Relaxed structures from a DFT study of CHCC adsorbed on Mo(110)

They can include metastable forms and reference structures, such as a clean host or a free molecule. Learned potentials proposed many of the starting structures, and made any amorphous part.

A slab (C3HMo64), relaxed in rev-vdW-DF2 with the first 32 atoms held:
68
Lattice="10.9074 0 0 -3.6358 10.2836 0 0 0 22.5" pbc="T T F"
Mo 0 0 6
Mo 2.727 0 6
Mo 5.454 0 6
Mo 8.181 0 6
Mo -0.909 2.571 6
Mo 1.818 2.571 6
Mo 4.545 2.571 6
Mo 7.272 2.571 6
Mo -1.818 5.142 6
Mo 0.909 5.142 6
Mo 3.636 5.142 6
Mo 6.363 5.142 6
Mo -2.727 7.713 6
Mo 0 7.713 6
Mo 2.727 7.713 6
Mo 5.454 7.713 6
Mo 0.909 1.285 8.226
Mo 3.636 1.285 8.226
Mo 6.363 1.285 8.226
Mo 9.089 1.285 8.226
Mo 0 3.856 8.226
Mo 2.727 3.856 8.226
Mo 5.454 3.856 8.226
Mo 8.181 3.856 8.226
Mo -0.909 6.427 8.226
Mo 1.818 6.427 8.226
Mo 4.545 6.427 8.226
Mo 7.272 6.427 8.226
Mo -1.818 8.998 8.226
Mo 0.909 8.998 8.226
Mo 3.636 8.998 8.226
Mo 6.363 8.998 8.226
Mo 0.002 0.006 10.445
Mo 8.196 0.013 10.441
Mo -0.008 7.689 10.437
Mo 2.716 0.004 10.471
Mo 5.46 0.001 10.486
Mo -0.9 2.575 10.462
Mo 1.816 2.577 10.456
Mo 4.553 2.567 10.484
Mo 7.289 2.574 10.453
Mo 0.917 5.135 10.458
Mo 3.632 5.141 10.468
Mo 6.362 5.138 10.458
Mo 9.087 5.132 10.467
Mo 2.712 7.718 10.497
Mo 5.462 7.708 10.455
Mo 8.176 7.712 10.454
Mo 0.894 1.294 12.615
Mo 9.122 1.271 12.589
Mo 5.451 3.849 12.601
Mo 8.164 3.822 12.583
Mo 0.031 3.883 12.601
Mo 2.721 3.91 12.624
Mo -0.904 6.427 12.573
Mo 4.63 6.364 12.612
Mo 7.285 6.418 12.609
Mo -1.869 8.995 12.591
Mo 6.353 8.984 12.613
Mo 6.371 1.241 12.667
Mo 3.548 1.366 12.704
Mo 1.887 6.478 12.678
Mo 3.751 8.934 12.663
Mo 0.742 8.983 12.66
C 4.859 0.398 13.957
C 2.25 8.264 14.14
C 2.219 9.713 14.069
H 2.166 7.765 15.117

A slab (C3HMo64), relaxed in rev-vdW-DF2 with the first 32 atoms held:
68
Lattice="10.9074 0 0 -3.6358 10.2836 0 0 0 22.5" pbc="T T F"
Mo 0 0 6
Mo 2.727 0 6
Mo 5.454 0 6
Mo 8.181 0 6
Mo -0.909 2.571 6
Mo 1.818 2.571 6
Mo 4.545 2.571 6
Mo 7.272 2.571 6
Mo -1.818 5.142 6
Mo 0.909 5.142 6
Mo 3.636 5.142 6
Mo 6.363 5.142 6
Mo -2.727 7.713 6
Mo 0 7.713 6
Mo 2.727 7.713 6
Mo 5.454 7.713 6
Mo 0.909 1.285 8.226
Mo 3.636 1.285 8.226
Mo 6.363 1.285 8.226
Mo 9.089 1.285 8.226
Mo 0 3.856 8.226
Mo 2.727 3.856 8.226
Mo 5.454 3.856 8.226
Mo 8.181 3.856 8.226
Mo -0.909 6.427 8.226
Mo 1.818 6.427 8.226
Mo 4.545 6.427 8.226
Mo 7.272 6.427 8.226
Mo -1.818 8.998 8.226
Mo 0.909 8.998 8.226
Mo 3.636 8.998 8.226
Mo 6.363 8.998 8.226
Mo 7.302 2.617 10.408
Mo -0.026 7.68 10.429
Mo -0.001 0.004 10.456
Mo 8.178 0.028 10.455
Mo -0.892 2.573 10.461
Mo 1.843 2.552 10.472
Mo 4.561 2.56 10.482
Mo -1.816 5.143 10.452
Mo 0.916 5.113 10.45
Mo 3.634 5.136 10.459
Mo 6.355 5.156 10.456
Mo 2.698 7.721 10.5
Mo 5.429 7.727 10.472
Mo 8.161 7.717 10.455
Mo -0.895 10.269 10.48
Mo 1.828 10.267 10.473
Mo 0.941 1.276 12.597
Mo 9.122 1.286 12.606
Mo 6.5 1.467 12.603
Mo 2.754 3.843 12.612
Mo 0.024 3.858 12.596
Mo 5.45 3.911 12.611
Mo 8.206 3.876 12.579
Mo -0.951 6.402 12.574
Mo 1.86 6.367 12.64
Mo 4.589 6.397 12.602
Mo 7.261 6.433 12.612
Mo -1.87 8.984 12.607
Mo 6.285 9.005 12.597
Mo 3.713 1.238 12.664
Mo 0.69 8.842 12.695
Mo 3.562 8.983 12.722
C 5.444 0.127 13.809
C 2.086 7.872 14.289
C 2.056 9.235 14.406
H 2.096 7.203 15.164

A slab (C3HMo64), relaxed in rev-vdW-DF2 with the first 32 atoms held:
68
Lattice="10.9074 0 0 -3.6358 10.2836 0 0 0 22.5" pbc="T T F"
Mo 0 0 6
Mo 2.727 0 6
Mo 5.454 0 6
Mo 8.181 0 6
Mo -0.909 2.571 6
Mo 1.818 2.571 6
Mo 4.545 2.571 6
Mo 7.272 2.571 6
Mo -1.818 5.142 6
Mo 0.909 5.142 6
Mo 3.636 5.142 6
Mo 6.363 5.142 6
Mo -2.727 7.713 6
Mo 0 7.713 6
Mo 2.727 7.713 6
Mo 5.454 7.713 6
Mo 0.909 1.285 8.226
Mo 3.636 1.285 8.226
Mo 6.363 1.285 8.226
Mo 9.089 1.285 8.226
Mo 0 3.856 8.226
Mo 2.727 3.856 8.226
Mo 5.454 3.856 8.226
Mo 8.181 3.856 8.226
Mo -0.909 6.427 8.226
Mo 1.818 6.427 8.226
Mo 4.545 6.427 8.226
Mo 7.272 6.427 8.226
Mo -1.818 8.998 8.226
Mo 0.909 8.998 8.226
Mo 3.636 8.998 8.226
Mo 6.363 8.998 8.226
Mo 3.63 5.142 10.447
Mo -1.791 5.16 10.431
Mo 2.713 0.001 10.459
Mo 10.904 0.005 10.456
Mo 1.815 2.568 10.459
Mo 4.551 2.561 10.488
Mo 7.278 2.585 10.472
Mo 9.992 2.581 10.475
Mo 0.909 5.142 10.456
Mo 6.381 5.14 10.474
Mo 0.006 7.718 10.472
Mo 2.728 7.707 10.451
Mo 5.455 7.709 10.453
Mo 8.178 7.715 10.471
Mo 1.805 10.276 10.463
Mo 4.55 10.278 10.456
Mo 6.445 1.161 12.643
Mo 9.156 1.221 12.617
Mo 0.928 1.286 12.616
Mo -0.033 3.852 12.606
Mo 2.681 3.869 12.607
Mo 5.358 3.915 12.627
Mo -0.917 6.403 12.596
Mo 1.821 6.425 12.601
Mo 4.531 6.427 12.6
Mo 7.285 6.427 12.585
Mo -1.812 9.01 12.588
Mo 0.919 8.976 12.592
Mo 3.656 8.97 12.608
Mo 6.354 9.003 12.613
Mo 3.598 1.345 12.711
Mo 8.163 3.822 12.695
C 6.848 2.976 14.029
C 4.903 1.206 14.41
C 5.735 2.314 14.364
H 4.92 0.524 15.27
